Relaxed structures from a DFT study of Sb substituting for Si at the (011) twin boundary in C54 TiSi2

They can include metastable forms and reference structures, such as a clean host or a free molecule. Learned potentials proposed many of the starting structures, and made any amorphous part.

A periodic cell (SbSi63Ti32), relaxed in r2SCAN:
96
Lattice="9.5577 0 0 4.7789 8.228 8.5215 4.7789 -8.228 8.5215" pbc="T T T"
Si 3.59 -0.724 2.126
Si 8.358 -0.725 2.124
Si 5.969 0.719 2.128
Si 10.751 0.72 2.131
Ti 8.362 2.046 2.131
Ti 3.582 2.055 2.129
Si 9.443 -2.727 4.147
Si 2.396 -1.316 4.248
Si 4.778 -2.787 4.255
Si 7.141 -1.316 4.252
Ti 4.772 0.005 4.261
Ti 9.549 0.008 4.256
Si 7.159 1.338 4.258
Si 11.945 1.338 4.262
Si 4.775 2.78 4.262
Si 9.549 2.777 4.262
Ti 7.164 4.114 4.269
Ti 11.942 4.112 4.268
Si 3.658 -4.905 6.37
Si 8.288 -4.906 6.408
Si 5.972 -3.387 6.39
Sb 10.75 -3.387 6.39
Ti 3.611 -2.035 6.398
Ti 8.333 -2.035 6.379
Si 5.973 -0.716 6.389
Si 10.752 -0.599 6.389
Si 3.59 0.741 6.394
Si 8.354 0.741 6.386
Ti 5.972 2.057 6.389
Ti 10.75 2.079 6.389
Si 3.587 3.394 6.389
Si 8.358 3.394 6.39
Si 5.972 4.833 6.39
Si 10.75 4.832 6.39
Ti 3.583 6.162 6.39
Ti 8.36 6.162 6.387
Si 9.55 -6.911 8.524
Si 14.332 -6.909 8.524
Si 7.135 -5.462 8.54
Si 11.95 -5.462 8.525
Ti 14.336 -4.115 8.529
Si 7.166 -2.787 8.523
Si 4.801 -1.316 8.529
Si 9.546 -1.315 8.533
Ti 7.172 0.005 8.52
Ti 11.953 0.008 8.526
Si 4.785 1.338 8.52
Si 9.557 1.338 8.516
Si 7.167 2.779 8.519
Si 11.951 2.776 8.518
Ti 4.78 4.114 8.513
Ti 9.56 4.112 8.514
Si 7.168 5.442 8.512
Si 11.938 5.455 8.508
Si 9.552 6.886 8.517
Si 14.333 6.885 8.519
Ti 7.162 8.22 8.524
Ti 11.941 8.224 8.519
Ti 9.519 -4.143 8.58
Si 12.059 -2.727 8.631
Si 10.749 0.719 10.65
Ti 13.139 2.046 10.646
Ti 8.361 2.055 10.648
Si 5.965 3.387 10.637
Si 10.756 3.387 10.639
Si 8.373 4.84 10.63
Si 13.109 4.804 10.609
Ti 5.978 6.165 10.638
Ti 10.75 6.165 10.642
Si 10.759 -4.841 10.662
Si 15.526 -4.841 10.661
Si 8.35 -3.388 10.673
Si 13.171 -3.423 10.693
Ti 10.744 -2.063 10.661
Ti 15.53 -2.063 10.657
Si 8.355 -0.724 10.653
Si 13.145 -0.725 10.655
Si 5.974 0.719 10.652
Ti 7.204 4.085 12.723
Si 9.555 -2.785 12.787
Si 14.343 -2.773 12.792
Si 7.169 -1.342 12.785
Si 11.946 -1.343 12.783
Ti 9.561 -0.007 12.779
Ti 14.34 -0.004 12.784
Si 7.173 1.318 12.775
Si 11.949 1.319 12.776
Si 9.586 2.766 12.761
Si 14.328 2.766 12.776
Ti 11.944 4.113 12.774
Si 10.751 -0.735 14.911
Si 15.53 -0.738 14.911
Si 8.365 0.699 14.912
Si 13.136 0.699 14.912
Ti 10.751 2.029 14.91
Ti 15.529 2.009 14.91

A periodic cell (SbSi127Ti64), relaxed in r2SCAN with the first 40 atoms held:
192
Lattice="9.5577 5.9227 0 -9.5577 5.9227 0 0 0 23.9105" pbc="T T T"
Ti -0.637 1.711 0
Ti -4.143 4.672 0
Ti 0.637 4.673 0
Ti 5.416 4.672 0
Ti -5.416 7.634 0
Ti -0.637 7.634 0
Ti 4.142 7.634 0
Ti 0.637 10.595 0
Si -3 2.649 1.154
Si 1.779 2.649 1.154
Si -6.558 5.611 1.154
Si -1.779 5.611 1.154
Si 3 5.611 1.154
Si 7.779 5.611 1.154
Si -3 8.572 1.154
Si 1.779 8.572 1.154
Si 0.604 0.649 1.992
Si -5.383 3.61 1.992
Si -0.604 3.61 1.992
Si 4.175 3.611 1.992
Si -4.175 6.572 1.992
Si 0.604 6.572 1.992
Si 5.383 6.572 1.992
Si -0.604 9.533 1.992
Si 0.604 0.649 21.918
Si -5.383 3.61 21.918
Si -0.604 3.61 21.918
Si 4.175 3.611 21.918
Si -4.175 6.572 21.918
Si 0.604 6.572 21.918
Si 5.383 6.572 21.918
Si -0.604 9.533 21.918
Si -3 2.649 22.756
Si 1.779 2.649 22.756
Si -6.558 5.611 22.756
Si -1.779 5.611 22.756
Si 3 5.611 22.756
Si 7.779 5.611 22.756
Si -3 8.572 22.756
Si 1.779 8.572 22.756
Ti -1.777 1.573 3.023
Ti -3 4.534 3.025
Ti 1.779 4.534 3.025
Ti 6.558 4.533 3.027
Ti -6.556 7.497 3.025
Ti -1.778 7.496 3.025
Ti 3.002 7.495 3.024
Ti 1.778 10.456 3.024
Si 0.59 2.505 3.971
Si -5.369 5.466 3.972
Si -0.59 5.465 3.971
Si 4.19 5.467 3.976
Si -4.187 8.425 3.976
Si 0.588 8.43 3.975
Si 5.371 8.425 3.97
Si -0.588 11.387 3.973
Si -1.785 3.514 5.014
Si 2.993 3.518 5.015
Si -7.77 6.477 5.013
Si -2.99 6.474 5.019
Si 1.782 6.481 5.008
Si 6.569 6.481 5.014
Si -1.784 9.439 5.02
Si 2.991 9.439 5.014
Ti -0.593 1.475 5.967
Ti -4.181 4.421 5.959
Ti 0.597 4.439 5.968
Ti 5.382 4.442 5.971
Ti -5.376 7.397 5.971
Ti -0.594 7.398 5.972
Ti 4.186 7.404 5.97
Ti 0.599 10.361 5.972
Si -2.987 2.388 6.922
Si 1.778 2.39 6.912
Si -1.779 5.347 6.918
Si -6.571 5.35 6.917
Si 2.973 5.39 6.916
Si 7.777 5.363 6.918
Si -2.982 8.31 6.92
Si 1.794 8.323 6.925
Si 4.114 3.445 7.893
Si -4.187 6.291 7.899
Si 0.596 0.448 7.96
Si -5.37 3.407 7.968
Si -0.587 3.402 7.962
Si 0.602 6.379 7.964
Si 5.36 6.378 7.974
Si -0.583 9.333 7.974
Ti -1.782 1.384 8.926
Ti -2.994 4.317 8.91
Ti 1.779 4.341 8.914
Ti 6.587 4.383 8.916
Ti -6.577 7.3 8.914
Ti -1.749 7.283 8.928
Ti 2.999 7.3 8.927
Ti 1.787 10.269 8.926
Si -0.543 5.236 9.93
Si 0.591 2.299 9.958
Si -5.38 5.246 9.967
Si 4.161 5.259 9.974
Sb -4.143 8.181 10.022
Si 0.627 8.216 9.956
Si 5.374 8.224 9.967
Si -0.565 11.233 9.953
Si -1.784 3.266 10.813
Si -7.773 6.236 10.817
Si 1.791 6.225 10.817
Si 6.565 6.238 10.814
Si 2.994 9.185 10.809
Si -1.647 9.262 10.806
Si 2.88 3.283 10.859
Si -2.771 6.018 10.851
Ti -0.637 1.248 11.969
Ti -4.158 4.194 11.977
Ti 0.619 4.207 11.978
Ti 5.406 4.254 12.004
Ti -5.482 7.126 12.05
Ti -0.625 7.165 11.965
Ti 4.14 7.162 11.969
Ti 0.64 10.133 11.962
Si -1.788 3.266 13.125
Si 3 3.285 13.146
Si -7.81 6.23 13.132
Si -3.036 6.225 13.132
Si 1.77 6.229 13.126
Si 6.562 6.248 13.123
Si -1.786 9.191 13.11
Si 2.988 9.186 13.119
Si 0.59 2.313 13.97
Si -5.4 5.245 13.984
Si -0.615 5.269 13.969
Si 4.165 5.285 13.975
Si -4.185 8.235 13.97
Si 0.596 8.232 13.962
Si 5.371 8.23 13.969
Si -0.614 11.186 13.961
Ti -1.784 1.385 14.998
Ti -3.009 4.341 14.999
Ti 1.766 4.347 15.004
Ti 6.551 4.346 14.989
Ti -6.565 7.306 14.989
Ti -1.787 7.308 14.986
Ti 2.991 7.309 14.998
Ti 1.771 10.261 14.999
Si 0.582 0.448 15.944
Si -4.193 6.371 15.949
Si 0.581 6.376 15.947
Si -0.597 9.332 15.947
Si -5.376 3.407 15.953
Si -0.6 3.412 15.95
Si 4.18 3.409 15.953
Si 5.364 6.373 15.951
Si -2.997 2.4 16.99
Si 1.782 2.397 16.988
Si -6.572 5.358 16.991
Si -1.794 5.362 16.988
Si 2.986 5.362 16.991
Si 7.765 5.358 16.988
Si -2.995 8.322 16.986
Si 1.781 8.322 16.991
Ti -0.6 1.475 17.943
Ti -4.187 4.443 17.941
Ti 0.593 4.442 17.939
Ti 5.371 4.442 17.94
Ti -5.379 7.398 17.944
Ti -0.601 7.399 17.945
Ti 4.178 7.397 17.946
Ti 0.592 10.365 17.939
Si -1.789 3.518 18.895
Si 2.989 3.518 18.895
Si -7.774 6.482 18.893
Si -2.994 6.482 18.894
Si 1.783 6.481 18.895
Si 6.563 6.481 18.893
Si -1.79 9.442 18.894
Si 2.989 9.441 18.896
Si 0.588 2.507 19.935
Si -5.371 5.468 19.937
Si -0.592 5.467 19.936
Si 4.187 5.467 19.937
Si -4.19 8.43 19.935
Si 0.588 8.431 19.935
Si 5.367 8.43 19.936
Si -0.592 11.39 19.936
Ti -1.779 1.575 20.885
Ti -3.002 4.534 20.888
Ti 1.777 4.533 20.888
Ti 6.556 4.534 20.888
Ti -6.558 7.498 20.885
Ti -1.779 7.498 20.885
Ti 3 7.498 20.885
Ti 1.777 10.457 20.888

A periodic cell (SbSi127Ti64), relaxed in r2SCAN with the first 40 atoms held:
192
Lattice="9.5577 5.9227 0 -9.5577 5.9227 0 0 0 23.9105" pbc="T T T"
Ti -0.637 1.711 0
Ti -4.143 4.672 0
Ti 0.637 4.673 0
Ti 5.416 4.672 0
Ti -5.416 7.634 0
Ti -0.637 7.634 0
Ti 4.142 7.634 0
Ti 0.637 10.595 0
Si -3 2.649 1.154
Si 1.779 2.649 1.154
Si -6.558 5.611 1.154
Si -1.779 5.611 1.154
Si 3 5.611 1.154
Si 7.779 5.611 1.154
Si -3 8.572 1.154
Si 1.779 8.572 1.154
Si 0.604 0.649 1.992
Si -5.383 3.61 1.992
Si -0.604 3.61 1.992
Si 4.175 3.611 1.992
Si -4.175 6.572 1.992
Si 0.604 6.572 1.992
Si 5.383 6.572 1.992
Si -0.604 9.533 1.992
Si 0.604 0.649 21.918
Si -5.383 3.61 21.918
Si -0.604 3.61 21.918
Si 4.175 3.611 21.918
Si -4.175 6.572 21.918
Si 0.604 6.572 21.918
Si 5.383 6.572 21.918
Si -0.604 9.533 21.918
Si -3 2.649 22.756
Si 1.779 2.649 22.756
Si -6.558 5.611 22.756
Si -1.779 5.611 22.756
Si 3 5.611 22.756
Si 7.779 5.611 22.756
Si -3 8.572 22.756
Si 1.779 8.572 22.756
Ti -1.779 1.574 3.024
Ti -3.002 4.534 3.022
Ti 1.777 4.535 3.022
Ti 6.556 4.534 3.024
Ti -6.557 7.497 3.025
Ti -1.78 7.497 3.023
Ti 2.999 7.497 3.025
Ti 1.776 10.456 3.023
Si 0.589 2.507 3.973
Si -5.371 5.465 3.97
Si -0.592 5.467 3.971
Si 4.188 5.467 3.973
Si -4.19 8.429 3.975
Si 0.586 8.429 3.976
Si 5.368 8.429 3.973
Si -0.592 11.39 3.972
Si -1.791 3.519 5.013
Si 2.989 3.52 5.013
Si -7.773 6.478 5.012
Si -2.995 6.476 5.013
Si 1.781 6.479 5.012
Si 6.563 6.481 5.014
Si -1.789 9.439 5.015
Si 2.987 9.442 5.015
Ti -0.601 1.48 5.963
Ti -4.188 4.438 5.968
Ti 0.59 4.44 5.97
Ti 5.371 4.444 5.974
Ti -5.382 7.398 5.964
Ti -0.602 7.396 5.971
Ti 4.176 7.404 5.964
Ti 0.594 10.362 5.968
Si -2.994 2.402 6.919
Si 1.785 2.406 6.915
Si -6.571 5.356 6.92
Si -1.793 5.35 6.917
Si 2.976 5.37 6.921
Si 7.774 5.366 6.917
Si -2.999 8.316 6.913
Si 1.784 8.319 6.923
Si 0.61 0.456 7.931
Si 4.153 3.419 7.944
Si -5.376 3.411 7.964
Si -0.593 3.406 7.966
Si -4.197 6.361 7.955
Si 0.588 6.366 7.966
Si 5.352 6.395 7.96
Si -0.586 9.329 7.958
Ti -1.789 1.384 8.918
Ti -3.001 4.342 8.92
Ti 1.773 4.335 8.917
Ti 6.513 4.367 8.862
Ti -6.569 7.304 8.912
Ti -1.784 7.279 8.894
Ti 2.995 7.305 8.922
Ti 1.779 10.268 8.926
Si 4.165 5.262 9.948
Si -4.271 8.193 9.891
Si 0.673 8.177 9.949
Si -0.498 11.291 9.921
Si 0.6 2.303 9.959
Si -5.383 5.266 9.957
Si -0.601 5.259 9.96
Si 5.366 8.241 9.957
Si -1.788 3.266 10.803
Si 2.982 3.272 10.81
Si -7.743 6.243 10.818
Si -3.01 6.221 10.799
Si 1.813 6.196 10.811
Si 6.527 6.26 10.8
Si 3.009 9.198 10.808
Sb -1.836 9.213 10.888
Ti -0.636 1.246 11.96
Ti -4.144 4.206 11.96
Ti 0.629 4.197 11.96
Ti 5.352 4.233 11.979
Ti -0.595 7.106 12
Ti -5.407 7.17 11.966
Ti 4.143 7.159 11.962
Ti 0.666 10.14 11.976
Si -1.786 3.264 13.112
Si 3.001 3.271 13.12
Si -7.765 6.237 13.121
Si -2.99 6.228 13.115
Si 1.803 6.199 13.119
Si 6.559 6.224 13.114
Si 3.018 9.196 13.118
Si -1.629 9.154 13.352
Si 0.601 2.304 13.959
Si -0.595 5.242 13.971
Si -5.375 5.271 13.958
Si 4.172 5.271 13.98
Si -4.163 8.236 13.959
Si 0.663 8.192 13.978
Si 5.385 8.226 13.959
Si -0.58 11.239 13.959
Ti -1.783 1.386 14.994
Ti -2.997 4.34 14.993
Ti 1.78 4.331 15.002
Ti 6.545 4.353 15.013
Ti -6.554 7.306 14.992
Ti -1.772 7.263 15.027
Ti 3.005 7.305 14.997
Ti 1.784 10.264 14.995
Si -5.364 3.41 15.946
Si -4.191 6.366 15.947
Si 0.595 0.446 15.954
Si -0.588 3.403 15.952
Si 4.189 3.403 15.952
Si 0.602 6.36 15.955
Si 5.367 6.383 15.951
Si -0.587 9.317 15.959
Si -2.989 2.399 16.992
Si 1.79 2.396 16.99
Si -1.786 5.345 17
Si -6.564 5.355 16.989
Si 2.994 5.355 16.993
Si 7.773 5.357 16.991
Si -2.998 8.316 16.996
Si 1.796 8.318 16.996
Ti -0.594 1.471 17.945
Ti -4.181 4.439 17.942
Ti 0.598 4.436 17.943
Ti 5.376 4.441 17.94
Ti -5.375 7.394 17.946
Ti -0.595 7.394 17.942
Ti 4.184 7.398 17.947
Ti 0.599 10.362 17.939
Si -1.785 3.513 18.901
Si 2.994 3.514 18.897
Si -7.769 6.478 18.895
Si -2.991 6.477 18.896
Si 1.789 6.477 18.895
Si 6.567 6.481 18.895
Si -1.785 9.439 18.896
Si 2.995 9.441 18.897
Si 0.592 2.503 19.938
Si -5.367 5.466 19.938
Si -0.59 5.465 19.937
Si 4.19 5.466 19.937
Si -4.188 8.429 19.937
Si 0.591 8.427 19.936
Si 5.37 8.428 19.938
Si -0.588 11.388 19.937
Ti -1.777 1.573 20.886
Ti -3 4.532 20.89
Ti 1.779 4.532 20.888
Ti 6.558 4.533 20.888
Ti -6.556 7.496 20.886
Ti -1.777 7.496 20.886
Ti 3.002 7.496 20.886
Ti 1.779 10.455 20.888

A slab (SbSi127Ti64), relaxed in r2SCAN with the first 40 atoms held:
192
Lattice="9.5577 5.9227 0 -9.5577 5.9227 0 0 0 36.36" pbc="T T F"
Si 0.636 0.672 14.702
Si -5.349 3.63 14.705
Si -0.57 3.63 14.705
Si 4.209 3.63 14.705
Si -4.143 6.595 14.702
Si 0.636 6.595 14.702
Si 5.415 6.595 14.702
Si -0.57 9.553 14.705
Si -2.964 2.669 15.547
Si 1.815 2.669 15.547
Si -6.527 5.633 15.548
Si -1.748 5.633 15.548
Si 3.031 5.633 15.548
Si 7.81 5.633 15.548
Si -2.964 8.592 15.547
Si 1.815 8.592 15.547
Ti -0.604 1.732 16.701
Ti -4.108 4.691 16.7
Ti 0.671 4.692 16.7
Ti 5.45 4.691 16.7
Ti -5.383 7.656 16.701
Ti -0.604 7.655 16.701
Ti 4.175 7.655 16.701
Ti 0.671 10.614 16.7
Si -2.963 2.673 17.856
Si 1.816 2.673 17.856
Si -6.526 5.635 17.856
Si -1.747 5.635 17.856
Si 3.032 5.635 17.856
Si 7.811 5.635 17.856
Si -2.963 8.596 17.856
Si 1.816 8.596 17.856
Si 0.637 0.671 18.694
Si -5.348 3.632 18.695
Si -0.569 3.632 18.695
Si 4.21 3.632 18.695
Si -4.142 6.594 18.694
Si 0.637 6.594 18.694
Si 5.416 6.594 18.694
Si -0.569 9.555 18.695
Sb -4.231 8.128 6.422
Si -0.22 3.143 6.514
Si -0.077 8.996 6.55
Si 5.173 8.312 6.797
Si -5.323 4.846 6.904
Si -0.631 5.402 6.871
Si -0.653 11.271 6.91
Si 4.192 5.138 6.964
Ti -2.88 4.261 7.724
Ti 2.995 7.336 7.747
Ti -1.83 1.46 7.753
Ti 6.61 4.333 7.752
Ti 1.78 4.367 7.789
Ti -6.519 7.182 7.809
Ti -1.776 7.368 7.761
Ti 1.798 10.299 7.829
Si -4.111 6.337 8.592
Si 5.41 6.423 8.633
Si 4.158 3.381 8.665
Si 0.621 0.448 8.751
Si -5.359 3.371 8.823
Si -0.556 3.391 8.838
Si 0.642 6.362 8.761
Si -0.582 9.348 8.829
Si 1.808 2.426 9.69
Si -1.733 5.379 9.719
Si 3.031 5.404 9.731
Si 7.809 5.4 9.718
Si -2.949 8.34 9.749
Si 1.804 8.363 9.732
Si -2.955 2.433 9.77
Si -6.522 5.365 9.792
Ti -0.568 1.485 10.731
Ti 0.645 4.466 10.729
Ti 5.405 4.46 10.679
Ti -5.332 7.407 10.655
Ti -0.568 7.413 10.723
Ti 4.219 7.41 10.725
Ti 0.64 10.401 10.739
Ti -4.136 4.451 10.753
Si -1.751 3.532 11.692
Si 3.023 3.509 11.666
Si -7.726 6.511 11.681
Si -2.954 6.503 11.662
Si 1.833 6.504 11.671
Si 6.596 6.488 11.682
Si 3.019 9.433 11.701
Si -1.764 9.457 11.681
Si 0.626 2.523 12.724
Si -5.338 5.483 12.724
Si -0.554 5.484 12.724
Si 4.226 5.466 12.712
Si -4.166 8.442 12.701
Si 0.622 8.443 12.726
Si 5.406 8.435 12.727
Si -0.558 11.406 12.728
Ti -1.744 1.594 13.672
Ti -2.968 4.558 13.667
Ti 1.818 4.554 13.666
Ti 6.589 4.55 13.671
Ti -6.524 7.516 13.674
Ti -1.75 7.518 13.667
Ti 3.035 7.508 13.672
Ti 1.811 10.477 13.675
Ti -1.744 1.596 19.73
Ti -2.967 4.556 19.727
Ti 1.813 4.557 19.727
Ti 6.591 4.557 19.728
Ti -6.523 7.518 19.729
Ti -1.744 7.518 19.73
Ti 3.034 7.518 19.729
Ti 1.813 10.479 19.727
Si 0.624 2.53 20.684
Si -5.335 5.488 20.682
Si -0.555 5.488 20.681
Si 4.223 5.488 20.681
Si -4.156 8.452 20.684
Si 0.624 8.452 20.684
Si 5.402 8.452 20.684
Si -0.555 11.411 20.682
Si -1.756 3.541 21.725
Si 3.023 3.541 21.724
Si -7.737 6.497 21.721
Si -2.958 6.497 21.721
Si 1.821 6.497 21.721
Si 6.6 6.497 21.721
Si -1.756 9.464 21.725
Si 3.023 9.464 21.724
Ti -0.562 1.498 22.678
Ti -4.153 4.46 22.681
Ti 0.626 4.46 22.681
Ti 5.405 4.46 22.68
Ti -5.341 7.421 22.679
Ti -0.562 7.421 22.678
Ti 4.216 7.421 22.678
Ti 0.626 10.383 22.681
Si -2.954 2.423 23.635
Si 1.825 2.422 23.634
Si -6.539 5.382 23.639
Si -1.76 5.382 23.639
Si 3.019 5.382 23.639
Si 7.798 5.382 23.639
Si -2.954 8.345 23.635
Si 1.825 8.345 23.635
Si 0.633 0.457 24.667
Si -5.336 3.437 24.684
Si -0.557 3.437 24.684
Si 4.222 3.437 24.684
Si -4.145 6.379 24.667
Si 0.633 6.38 24.667
Si 5.412 6.379 24.667
Si -0.557 9.36 24.684
Ti -1.743 1.41 25.631
Ti -6.522 7.333 25.63
Ti -1.743 7.333 25.631
Ti 3.036 7.332 25.63
Ti -2.955 4.34 25.655
Ti 1.823 4.34 25.654
Ti 6.602 4.34 25.654
Ti 1.823 10.262 25.654
Si 0.664 2.294 26.633
Si -5.355 5.305 26.633
Si -0.576 5.305 26.633
Si 4.202 5.305 26.632
Si -4.114 8.217 26.633
Si 0.665 8.217 26.633
Si 5.443 8.217 26.633
Si -0.576 11.228 26.632
Si -7.723 6.259 27.54
Si -2.944 6.259 27.54
Si 1.834 6.259 27.54
Si 6.613 6.259 27.54
Si -1.721 3.275 27.624
Si 3.057 3.275 27.624
Si -1.721 9.198 27.624
Si 3.057 9.198 27.624
Ti -0.564 1.225 28.611
Ti -4.159 4.274 28.557
Ti 0.621 4.274 28.557
Ti 5.399 4.274 28.557
Ti -5.343 7.148 28.611
Ti -0.564 7.148 28.611
Ti 4.215 7.148 28.611
Ti 0.621 10.197 28.557
Si -3.042 2.278 29.452
Si 1.737 2.277 29.452
Si -3.042 8.2 29.452
Si 1.737 8.201 29.452
Si -7.384 5.939 29.86
Si -2.605 5.939 29.86
Si 2.173 5.94 29.86
Si 6.952 5.939 29.86

A slab (SbSi127Ti64), relaxed in r2SCAN with the first 40 atoms held:
192
Lattice="9.5577 5.9227 0 -9.5577 5.9227 0 0 0 36.36" pbc="T T F"
Si 0.636 0.672 14.702
Si -5.349 3.63 14.705
Si -0.57 3.63 14.705
Si 4.209 3.63 14.705
Si -4.143 6.595 14.702
Si 0.636 6.595 14.702
Si 5.415 6.595 14.702
Si -0.57 9.553 14.705
Si -2.964 2.669 15.547
Si 1.815 2.669 15.547
Si -6.527 5.633 15.548
Si -1.748 5.633 15.548
Si 3.031 5.633 15.548
Si 7.81 5.633 15.548
Si -2.964 8.592 15.547
Si 1.815 8.592 15.547
Ti -0.604 1.732 16.701
Ti -4.108 4.691 16.7
Ti 0.671 4.692 16.7
Ti 5.45 4.691 16.7
Ti -5.383 7.656 16.701
Ti -0.604 7.655 16.701
Ti 4.175 7.655 16.701
Ti 0.671 10.614 16.7
Si -2.963 2.673 17.856
Si 1.816 2.673 17.856
Si -6.526 5.635 17.856
Si -1.747 5.635 17.856
Si 3.032 5.635 17.856
Si 7.811 5.635 17.856
Si -2.963 8.596 17.856
Si 1.816 8.596 17.856
Si 0.637 0.671 18.694
Si -5.348 3.632 18.695
Si -0.569 3.632 18.695
Si 4.21 3.632 18.695
Si -4.142 6.594 18.694
Si 0.637 6.594 18.694
Si 5.416 6.594 18.694
Si -0.569 9.555 18.695
Sb -5.312 5.199 6.437
Si 4.614 3.015 6.513
Si -0.251 3.149 6.51
Si -0.165 9.011 6.518
Si 4.163 5.309 6.925
Si -0.606 5.419 6.857
Si 5.35 7.977 6.929
Si -0.673 11.263 6.931
Ti -2.869 4.266 7.707
Ti 6.597 4.262 7.736
Ti -1.805 1.452 7.764
Ti 1.825 4.312 7.751
Ti -6.54 7.3 7.834
Ti -1.772 7.35 7.797
Ti 3.012 7.336 7.782
Ti 1.776 10.28 7.803
Si -5.335 3.474 8.617
Si -4.102 6.33 8.694
Si 5.453 6.337 8.716
Si 0.648 0.447 8.759
Si -0.536 3.401 8.839
Si 4.212 3.391 8.813
Si 0.658 6.341 8.751
Si -0.573 9.323 8.832
Si 1.808 2.458 9.72
Si -1.721 5.358 9.718
Si 3.049 5.374 9.727
Si 7.818 5.377 9.712
Si -2.97 8.353 9.734
Si 1.814 8.361 9.732
Si -2.957 2.446 9.764
Si -6.541 5.346 9.771
Ti -0.571 1.484 10.728
Ti -4.149 4.459 10.696
Ti 0.648 4.473 10.739
Ti 5.421 4.472 10.729
Ti -5.346 7.395 10.678
Ti -0.567 7.403 10.714
Ti 4.216 7.405 10.719
Ti 0.637 10.399 10.732
Si -1.758 3.536 11.687
Si 3.027 3.519 11.688
Si -7.73 6.502 11.679
Si -2.955 6.491 11.657
Si 1.833 6.513 11.669
Si 6.606 6.499 11.684
Si -1.758 9.45 11.685
Si 3.029 9.457 11.673
Si 0.623 2.523 12.723
Si -5.33 5.48 12.713
Si -0.556 5.484 12.729
Si 4.222 5.477 12.728
Si -4.161 8.429 12.713
Si 0.623 8.442 12.72
Si 5.402 8.448 12.714
Si -0.559 11.403 12.729
Ti -1.745 1.595 13.674
Ti -2.967 4.555 13.673
Ti 1.814 4.555 13.67
Ti 6.59 4.55 13.671
Ti -6.527 7.514 13.671
Ti -1.752 7.518 13.663
Ti 3.033 7.517 13.668
Ti 1.815 10.475 13.672
Ti -1.744 1.596 19.73
Ti -2.966 4.557 19.727
Ti 1.812 4.557 19.727
Ti 6.591 4.556 19.727
Ti -6.523 7.518 19.729
Ti -1.744 7.518 19.729
Ti 3.034 7.518 19.729
Ti 1.813 10.48 19.727
Si 0.623 2.529 20.683
Si -5.334 5.488 20.682
Si -0.555 5.488 20.682
Si 4.224 5.488 20.682
Si -4.155 8.452 20.684
Si 0.624 8.452 20.683
Si 5.403 8.452 20.683
Si -0.556 11.411 20.682
Si -1.756 3.541 21.724
Si 3.023 3.541 21.724
Si -7.737 6.497 21.721
Si -2.958 6.497 21.721
Si 1.821 6.497 21.721
Si 6.6 6.497 21.721
Si -1.756 9.463 21.725
Si 3.023 9.463 21.725
Ti -0.562 1.498 22.678
Ti -4.153 4.46 22.681
Ti 0.626 4.46 22.681
Ti 5.405 4.46 22.681
Ti -5.341 7.421 22.679
Ti -0.562 7.42 22.678
Ti 4.217 7.421 22.678
Ti 0.626 10.383 22.681
Si -2.954 2.422 23.635
Si 1.825 2.422 23.634
Si -6.539 5.382 23.639
Si -1.76 5.382 23.639
Si 3.019 5.382 23.639
Si 7.798 5.382 23.639
Si -2.954 8.345 23.635
Si 1.825 8.345 23.634
Si 0.633 0.457 24.667
Si -5.336 3.437 24.684
Si -0.557 3.437 24.684
Si 4.222 3.437 24.684
Si -4.146 6.379 24.668
Si 0.633 6.379 24.668
Si 5.412 6.379 24.667
Si -0.557 9.36 24.684
Ti -1.743 1.41 25.631
Ti -6.522 7.333 25.631
Ti -1.743 7.332 25.631
Ti 3.036 7.332 25.631
Ti -2.955 4.34 25.655
Ti 1.823 4.34 25.655
Ti 6.602 4.34 25.654
Ti 1.823 10.262 25.654
Si 0.664 2.295 26.633
Si -5.355 5.305 26.633
Si -0.576 5.305 26.633
Si 4.203 5.305 26.633
Si -4.114 8.217 26.633
Si 0.665 8.217 26.633
Si 5.443 8.217 26.633
Si -0.576 11.228 26.632
Si -7.723 6.259 27.54
Si -2.945 6.259 27.54
Si 1.834 6.259 27.54
Si 6.613 6.259 27.54
Si -1.721 3.275 27.624
Si 3.057 3.275 27.624
Si -1.722 9.198 27.624
Si 3.057 9.198 27.624
Ti -0.564 1.225 28.611
Ti -4.158 4.274 28.557
Ti 0.621 4.274 28.557
Ti 5.399 4.274 28.557
Ti -5.343 7.148 28.611
Ti -0.564 7.148 28.611
Ti 4.215 7.148 28.611
Ti 0.621 10.197 28.557
Si -3.042 2.278 29.452
Si 1.737 2.277 29.452
Si -3.042 8.2 29.452
Si 1.737 8.2 29.452
Si -7.384 5.939 29.86
Si -2.605 5.939 29.86
Si 2.174 5.939 29.86
Si 6.952 5.939 29.86
